Relaxed structures: Fm-3m NaBr(100) on P63/mmc InSe(0001)

5 cells of NaBr(100) on 6 of InSe(0001), with [011] along [11-20]; the film is strained by +0.4% and −3.4% in the plane and +0.7% along its normal. The learned potential PET-MAD placed the film on the substrate, for up to three pairs of terminations. DFT then relaxed up to 6 Å on each side of the interface, with the rest of the substrate held and the rest of the film rigid, and the same atoms of each slab alone.

The interface (35 Br, 36 In, 35 Na and 36 Se atoms), relaxed in r2SCAN+rVV10:
142
Lattice="4.0256 0 0 0 20.9178 0 0 0 57.6" pbc="T T F"
Se 0.006 2.33 7.055
Se 2.019 5.816 7.055
Se 0.006 9.303 7.055
Se 2.019 12.789 7.055
Se 0.006 16.275 7.055
Se 2.019 19.762 7.055
In 2.019 1.17 8.324
In 0.006 4.656 8.324
In 2.019 8.142 8.324
In 0.006 11.629 8.324
In 2.019 15.115 8.324
In 0.006 18.601 8.324
In 2.013 1.162 11.122
In 0 4.648 11.122
In 2.013 8.135 11.122
In 0 11.621 11.122
In 2.013 15.107 11.122
In 0 18.594 11.122
Se 0 2.324 12.39
Se 2.013 5.811 12.39
Se 0 9.297 12.39
Se 2.013 12.783 12.39
Se 0 16.269 12.39
Se 2.013 19.756 12.39
Se 2.013 1.162 15.519
Se 0 4.648 15.519
Se 2.013 8.135 15.519
Se 0 11.621 15.519
Se 2.013 15.107 15.519
Se 0 18.594 15.519
In 0 2.324 16.786
In 2.013 5.811 16.786
In 0 9.297 16.786
In 2.013 12.783 16.786
In 0 16.269 16.786
In 2.013 19.756 16.786
In 0 2.324 19.577
In 2.013 5.811 19.577
In 0 9.297 19.577
In 2.013 12.783 19.577
In 0 16.269 19.577
In 2.013 19.756 19.577
Se 2.013 1.162 20.845
Se 0 4.648 20.845
Se 2.013 8.135 20.845
Se 0 11.621 20.845
Se 2.013 15.107 20.845
Se 0 18.594 20.845
Se 0 2.324 23.974
Se 2.013 5.811 23.974
Se 0 9.297 23.974
Se 2.013 12.783 23.974
Se 0 16.269 23.974
Se 2.013 19.756 23.974
In 2.011 8.139 25.244
In 0.003 11.619 25.224
In 2.01 15.109 25.232
In 0.002 18.59 25.242
In 2.011 1.162 25.256
In 0.001 4.648 25.25
In 1.996 8.159 28.038
In 0.017 11.627 27.998
In 1.993 15.095 28.015
In 0.006 18.554 28.041
In 2.003 1.141 28.076
In 0.008 4.65 28.063
Se 4.008 2.322 29.349
Se 2.029 5.84 29.317
Se 4 9.329 29.302
Se 2.036 12.772 29.268
Se 3.997 16.227 29.306
Se 2.026 19.712 29.32
Br 1.24 0.309 32.652
Na 3.264 2.381 32.702
Br 1.235 4.447 32.662
Na 3.267 6.537 32.73
Br 1.288 8.627 32.673
Br 1.199 12.841 32.737
Na 3.264 14.948 32.75
Br 1.287 17.053 32.657
Na 3.267 19.14 32.726
Na 3.26 10.734 32.758
Na 1.247 0.3 35.631
Br 3.257 2.382 35.645
Na 1.245 4.466 35.637
Na 1.248 8.648 35.639
Na 1.25 17.04 35.635
Br 3.263 19.129 35.648
Br 3.262 6.556 35.651
Br 3.255 10.741 35.668
Na 1.237 12.847 35.66
Br 3.256 14.948 35.664
Br 1.245 0.298 38.613
Na 3.257 2.39 38.613
Br 1.245 4.482 38.613
Na 3.257 6.573 38.613
Br 1.245 8.665 38.613
Na 3.257 10.757 38.613
Br 1.245 12.849 38.613
Na 3.258 14.941 38.613
Br 1.245 17.032 38.613
Na 3.258 19.124 38.613
Na 1.245 0.298 41.58
Br 3.257 2.39 41.58
Na 1.245 4.482 41.58
Br 3.257 6.573 41.58
Na 1.245 8.665 41.58
Br 3.257 10.757 41.58
Na 1.245 12.849 41.58
Br 3.258 14.941 41.58
Na 1.245 17.032 41.58
Br 3.258 19.124 41.58
Br 1.245 0.298 44.547
Na 3.257 2.39 44.547
Br 1.245 4.482 44.547
Na 3.257 6.573 44.547
Br 1.245 8.665 44.547
Na 3.257 10.757 44.547
Br 1.245 12.849 44.547
Na 3.258 14.941 44.547
Br 1.245 17.032 44.547
Na 3.258 19.124 44.547
Na 1.252 0.3 47.533
Br 3.259 2.387 47.494
Na 1.252 4.484 47.533
Br 3.259 6.571 47.494
Na 1.252 8.667 47.533
Br 3.259 10.754 47.494
Na 1.252 12.851 47.533
Br 3.259 14.938 47.494
Na 1.252 17.034 47.533
Br 3.259 19.122 47.494
Na 3.261 2.387 50.407
Na 3.261 6.571 50.407
Na 3.261 10.754 50.407
Na 3.261 14.938 50.407
Na 3.261 19.121 50.407
Br 1.247 0.293 50.545
Br 1.247 4.477 50.545
Br 1.247 8.661 50.545
Br 1.247 12.844 50.545
Br 1.247 17.028 50.545

The strained slab of Fm-3m NaBr(100) alone (35 Br and 35 Na atoms), relaxed in r2SCAN+rVV10:
70
Lattice="4.0256 0 0 0 20.9178 0 0 0 32" pbc="T T F"
Br 1.248 0.292 7.039
Br 1.249 4.476 7.041
Br 1.246 8.659 7.04
Br 1.246 12.843 7.04
Br 1.248 17.026 7.038
Na 3.262 2.387 7.18
Na 3.261 6.568 7.181
Na 3.26 10.752 7.181
Na 3.26 14.935 7.181
Na 3.261 19.12 7.18
Na 1.247 0.295 10.038
Na 1.247 4.477 10.041
Na 1.245 8.661 10.037
Na 1.247 12.845 10.04
Na 1.245 17.029 10.036
Br 3.26 2.385 10.083
Br 3.257 6.569 10.084
Br 3.26 10.752 10.084
Br 3.257 14.937 10.084
Br 3.258 19.119 10.085
Br 1.245 0.298 13.029
Na 3.257 2.39 13.029
Br 1.245 4.482 13.029
Na 3.257 6.573 13.029
Br 1.245 8.665 13.029
Na 3.257 10.757 13.029
Br 1.245 12.849 13.029
Na 3.258 14.941 13.029
Br 1.245 17.032 13.029
Na 3.258 19.124 13.029
Na 1.245 0.298 15.996
Br 3.257 2.39 15.996
Na 1.245 4.482 15.996
Br 3.257 6.573 15.996
Na 1.245 8.665 15.996
Br 3.257 10.757 15.996
Na 1.245 12.849 15.996
Br 3.258 14.941 15.996
Na 1.245 17.032 15.996
Br 3.258 19.124 15.996
Br 1.245 0.298 18.963
Na 3.257 2.39 18.963
Br 1.245 4.482 18.963
Na 3.257 6.573 18.963
Br 1.245 8.665 18.963
Na 3.257 10.757 18.963
Br 1.245 12.849 18.963
Na 3.258 14.941 18.963
Br 1.245 17.032 18.963
Na 3.258 19.124 18.963
Na 1.252 0.3 21.95
Br 3.259 2.387 21.911
Na 1.252 4.484 21.95
Br 3.259 6.571 21.911
Na 1.252 8.667 21.95
Br 3.259 10.754 21.911
Na 1.252 12.851 21.95
Br 3.259 14.938 21.911
Na 1.252 17.034 21.95
Br 3.259 19.122 21.911
Na 3.261 2.387 24.823
Na 3.261 6.571 24.823
Na 3.261 10.754 24.823
Na 3.261 14.938 24.823
Na 3.261 19.121 24.823
Br 1.247 0.293 24.962
Br 1.247 4.477 24.962
Br 1.247 8.661 24.962
Br 1.247 12.844 24.962
Br 1.247 17.028 24.962
